Relaxed structures: InAs/In0.125Al0.4375Ga0.4375As0.1875Sb0.8125 on InP(001)

Each layer is strained to the substrate's lattice, and an alloy is one quasirandom cell.

Bulk In0.125Al0.4375Ga0.4375As0.1875Sb0.8125, strained in its (001) plane (7 Al, 3 As, 7 Ga, 2 In and 13 Sb atoms), relaxed in r2SCAN+rVV10:
32
Lattice="8.3226 0 0 0 8.3226 0 0 0 12.5822" pbc="T T T"
Ga 0.026 4.251 0.663
Ga 4.129 4.173 0.768
Al 0.113 8.214 0.774
In 4.035 8.318 0.894
Sb 6.27 4.123 2.242
Sb 2.04 4.19 2.34
Sb 6.356 0.046 2.356
As 1.934 8.266 2.452
Al 2.038 1.986 3.832
Al 6.266 2.114 3.924
Ga 1.99 6.291 3.947
In 6.332 6.211 4.037
Sb 0.02 2.088 5.507
Sb 4.132 2.08 5.483
As 0.121 6.255 5.559
Sb 4.051 6.253 5.565
Al 0.034 4.27 6.981
Al 0.03 8.233 7.009
Al 4.154 0.01 7.138
Ga 4.122 4.165 7.118
Sb 6.289 4.204 8.624
Sb 2.027 4.187 8.667
Sb 2.047 8.3 8.693
Sb 6.297 8.282 8.657
Ga 2.043 2.097 10.19
Al 6.285 2.085 10.2
Ga 1.985 6.229 10.295
Ga 6.355 6.241 10.305
Sb 4.135 2.137 11.727
Sb 4.156 6.193 11.743
Sb 0.035 2.056 11.819
As 0.026 6.259 11.809

A superlattice of the two layers (10 Al, 29 As, 10 Ga, 28 In and 19 Sb atoms), relaxed in r2SCAN:
96
Lattice="8.3226 0 0 0 8.3226 0 0 0 37.7993" pbc="T T T"
In 4.149 0.053 0.83
In 4.112 4.117 0.793
In 0.057 4.226 0.767
In 0.023 8.272 0.753
As 6.252 4.171 2.303
As 6.267 8.315 2.343
As 2.063 0.017 2.387
As 2.075 4.152 2.41
In 6.269 2.094 3.904
In 6.236 6.231 3.922
In 2.059 2.077 3.979
In 2.093 6.253 3.954
As 4.184 2.084 5.493
As 8.304 2.085 5.541
As 4.173 6.242 5.521
As 8.317 6.24 5.509
In 4.171 0.01 7.082
In 0.001 4.172 7.104
In 4.169 4.154 7.087
In 8.32 8.315 7.098
As 2.091 0.001 8.664
As 6.239 0 8.669
As 2.09 4.162 8.67
As 6.241 4.163 8.674
In 2.089 2.08 10.249
In 6.242 2.078 10.243
In 2.093 6.244 10.249
In 6.238 6.246 10.243
As 4.171 2.082 11.831
As 8.322 2.071 11.813
As 4.172 6.241 11.834
As 8.321 6.251 11.811
In 4.174 0 13.408
In 8.32 -0.001 13.403
In 4.188 4.161 13.415
In 8.303 4.162 13.37
As 2.062 4.166 14.925
As 6.249 0.006 15.001
As 6.268 4.154 15.008
As 2.084 8.318 14.968
In 2.071 2.101 16.503
In 2.059 6.22 16.52
In 6.266 2.073 16.603
In 6.273 6.247 16.579
As 4.121 2.155 18.109
As 4.138 6.168 18.09
As 0.058 2.053 18.171
As 0.034 6.262 18.19
Ga 0.031 4.147 19.496
Ga 4.122 4.175 19.498
Al 0.116 0.009 19.576
In 4.046 8.308 19.608
Sb 6.241 4.101 21.016
Sb 6.337 0.066 21.123
Sb 2.068 4.171 21.127
As 1.963 8.292 21.213
Al 2.067 1.981 22.622
Al 6.232 2.111 22.711
Ga 1.987 6.301 22.695
In 6.333 6.212 22.78
Sb 0.015 2.087 24.256
Sb 4.129 2.078 24.29
As 0.118 6.257 24.308
Sb 4.051 6.254 24.315
Al 0.028 4.27 25.733
Al 0.025 8.234 25.76
Ga 4.114 4.177 25.889
Al 4.152 8.318 25.908
Sb 2.016 4.188 27.425
Sb 6.285 4.205 27.379
Sb 2.038 8.297 27.448
Sb 6.297 8.28 27.415
Ga 2.039 2.093 28.946
Al 6.278 2.085 28.952
Ga 1.978 6.229 29.049
Ga 6.35 6.239 29.058
Sb 4.132 2.133 30.485
Sb 4.15 6.195 30.495
Sb 0.025 2.058 30.57
As 0.018 6.256 30.554
Ga 0.014 4.256 31.993
Ga 4.122 4.174 32.103
Al 0.1 8.208 32.094
In 4.034 8.314 32.238
Sb 6.264 4.136 33.576
Sb 6.361 0.026 33.693
Sb 2.027 4.192 33.669
As 1.914 8.254 33.769
Al 2.015 1.974 35.137
Al 6.277 2.112 35.232
Ga 1.97 6.292 35.288
In 6.342 6.206 35.405
Sb 4.124 2.066 36.715
Sb 0.016 2.096 36.817
As 0.128 6.242 36.915
Sb 4.034 6.263 36.884
